Relaxed structures: Pm-3m TmTl(100) on Fm-3m SrO(100)

1 cell of TmTl(100) on 1 of SrO(100), with [001] along [011]; the film is strained by −1.8% and −1.8% in the plane and +4.0% along its normal. The learned potential PET-MAD placed the film on the substrate, for up to three pairs of terminations. DFT then relaxed up to 6 Å on each side of the interface, with the rest of the substrate held and the rest of the film rigid, and the same atoms of each slab alone.

The interface (7 O, 7 Sr, 4 Tl and 4 Tm atoms), relaxed in r2SCAN+rVV10:
22
Lattice="3.6408 0 0 0 3.6408 0 0 0 44.8" pbc="T T F"
Sr 3.64 0 6.632
O 1.819 1.816 6.702
O 3.639 0.001 9.183
Sr 1.821 1.822 9.182
Sr 0 0 11.763
O 1.82 1.82 11.763
O 0 0 14.338
Sr 1.82 1.82 14.338
Sr 0 0 16.912
O 1.82 1.82 16.912
Sr 1.822 1.82 19.46
O 0.002 3.64 19.512
Sr 0.004 3.639 22.028
O 1.825 1.819 22.21
Tm 1.825 1.819 24.394
Tl 0.006 3.639 26.273
Tm 1.827 1.817 28.22
Tl 0.007 3.638 30.169
Tm 1.827 1.817 32.098
Tl 0.013 0.001 34.115
Tm 1.829 1.817 36.051
Tl 0.008 3.635 37.881

The strained slab of Pm-3m TmTl(100) alone (4 Tl and 4 Tm atoms), relaxed in r2SCAN+rVV10:
8
Lattice="3.6408 0 0 0 3.6408 0 0 0 26.88" pbc="T T F"
Tm 1.832 1.815 6.771
Tl 0.013 3.638 8.653
Tm 1.833 1.817 10.615
Tl 0.013 3.638 12.58
Tm 1.833 1.817 14.508
Tl 0.019 0.001 16.526
Tm 1.834 1.817 18.462
Tl 0.014 3.635 20.291

The interface (7 O, 7 Sr, 4 Tl and 4 Tm atoms), relaxed in r2SCAN+rVV10:
22
Lattice="3.6408 0 0 0 3.6408 0 0 0 44.8" pbc="T T F"
Sr 3.64 0 6.522
O 1.819 1.816 6.593
O 3.639 0.001 9.073
Sr 1.821 1.822 9.072
Sr 0 0 11.653
O 1.82 1.82 11.653
O 0 0 14.228
Sr 1.82 1.82 14.228
Sr 0 0 16.802
O 1.82 1.82 16.802
Sr 1.822 1.82 19.366
O 0.001 3.64 19.399
O 1.823 1.82 21.849
Sr 0.002 3.64 21.962
Tl 1.824 1.819 24.442
Tm 0.004 3.64 26.259
Tl 1.825 1.819 28.159
Tm 0.004 3.639 30.116
Tl 1.825 1.819 32.045
Tm 0.004 3.639 34.05
Tl 1.824 1.818 36.149
Tm 0 3.632 38.021

The strained slab of Pm-3m TmTl(100) alone (4 Tl and 4 Tm atoms), relaxed in r2SCAN+rVV10:
8
Lattice="3.6408 0 0 0 3.6408 0 0 0 26.88" pbc="T T F"
Tl 1.831 1.814 6.779
Tm 0.011 3.634 8.575
Tl 1.832 1.814 10.458
Tm 0.01 3.634 12.39
Tl 1.831 1.814 14.319
Tm 0.01 3.634 16.324
Tl 1.83 1.813 18.423
Tm 0.006 3.627 20.295
